Relaxed structures: In0.3125Ga0.6875P/ZnSe on Ge(110)

Each layer is strained to the substrate's lattice, and an alloy is one quasirandom cell.

A superlattice of the two layers (Ga22In10P32Se32Zn32), relaxed in r2SCAN:
128
Lattice="7.9903 0 0 0 11.3 0 0 0 31.6202" pbc="T T T"
P 1.996 9.843 0.873
In 7.973 0 1.028
P 5.987 4.234 1.004
P 2.007 4.274 0.997
P 5.994 9.759 1.018
Ga 4.016 5.555 1.078
Ga 7.973 5.554 1.107
In 4.011 11.291 1.073
P 0.01 1.641 2.941
P 4.098 6.989 2.944
In 2.019 8.433 2.945
Ga 5.98 8.418 2.948
Ga 2.022 2.941 2.955
Ga 5.986 2.926 2.99
P 7.898 7.018 2.968
P 4.003 1.553 3.062
P 2.009 4.411 4.808
Ga 4.047 0.02 4.913
In 7.968 0.008 4.886
P 6.001 4.308 4.933
Ga 4.035 5.677 4.908
Ga 7.97 5.68 4.913
P 5.91 9.802 4.889
P 2.109 9.924 4.992
P 4.123 1.468 6.778
In 2.031 2.908 6.835
Ga 5.99 2.918 6.848
P 0.014 7.077 6.844
Ga 2.029 8.435 6.84
Ga 5.987 8.414 6.84
P 7.892 1.555 6.858
P 4.005 7.052 6.856
P 2.006 9.833 8.73
In 4.04 0.018 8.84
In 7.964 0.022 8.841
P 5.989 4.281 8.801
Ga 4.037 5.669 8.806
Ga 7.97 5.674 8.804
P 6.003 9.721 8.822
P 2.021 4.386 8.893
P 0.018 1.643 10.793
Ga 5.993 2.934 10.787
Ga 2.025 2.96 10.789
P 4.113 6.977 10.769
P 7.896 6.999 10.773
In 2.023 8.407 10.798
Ga 5.988 8.4 10.769
P 4.006 1.558 10.87
Ga 4.047 0.048 12.735
P 2.011 4.401 12.668
Ga 4.04 5.672 12.736
Ga 7.969 5.676 12.728
P 5.913 9.849 12.657
In 7.969 0.046 12.762
P 6.005 4.285 12.758
P 2.108 9.963 12.8
Ga 5.982 8.407 14.537
In 2.026 2.799 14.614
Ga 5.992 2.801 14.606
P 0.011 7.123 14.612
P 4.005 7.084 14.645
Ga 2.031 8.424 14.582
P 4.115 1.38 14.679
P 7.896 1.47 14.822
Zn 7.974 5.759 16.514
Zn 4.026 0.009 16.551
Zn 7.965 0.008 16.612
Se 5.986 4.253 16.626
Zn 4.012 5.752 16.557
Se 5.995 9.804 16.61
Se 2.001 9.854 16.625
Se 2.001 4.333 16.754
Se 3.99 1.369 18.61
Zn 5.988 2.791 18.618
Se 3.994 7.042 18.649
Se 7.981 7.03 18.63
Zn 1.989 8.439 18.639
Se 7.985 1.372 18.658
Zn 1.991 2.79 18.667
Zn 5.991 8.434 18.65
Se 5.98 4.205 20.616
Zn 3.985 5.619 20.632
Zn 7.978 5.615 20.623
Se 1.987 9.862 20.626
Se 5.983 9.864 20.632
Zn 3.984 11.276 20.621
Se 1.988 4.206 20.654
Zn 7.979 11.275 20.652
Se 3.982 1.383 22.622
Se 7.974 1.39 22.637
Zn 1.985 2.794 22.646
Zn 5.975 2.801 22.621
Se 3.982 7.029 22.629
Se 7.975 7.027 22.624
Zn 1.982 8.44 22.616
Zn 5.978 8.442 22.627
Se 1.983 4.209 24.637
Se 5.976 4.207 24.622
Zn 3.98 5.621 24.63
Zn 7.972 5.621 24.629
Se 5.977 9.849 24.628
Se 1.982 9.855 24.608
Zn 3.982 11.262 24.611
Zn 7.971 11.26 24.613
Se 3.98 1.364 26.612
Se 7.972 1.37 26.603
Zn 1.982 2.78 26.624
Zn 5.973 2.783 26.615
Se 3.981 7.041 26.624
Se 7.974 7.039 26.627
Zn 1.982 8.447 26.604
Zn 5.977 8.45 26.638
Se 1.987 4.214 28.6
Se 5.978 4.216 28.596
Zn 3.983 5.612 28.607
Zn 7.977 5.608 28.611
Se 1.983 9.824 28.617
Zn 3.98 11.244 28.605
Zn 7.975 11.243 28.582
Se 5.979 9.823 28.665
Se 3.992 1.485 30.522
Se 7.98 1.491 30.484
Se 3.993 6.981 30.648
Zn 1.99 2.939 30.704
Zn 5.987 2.931 30.693
Se 7.983 6.97 30.661
Zn 1.99 8.443 30.66
Zn 5.991 8.45 30.725
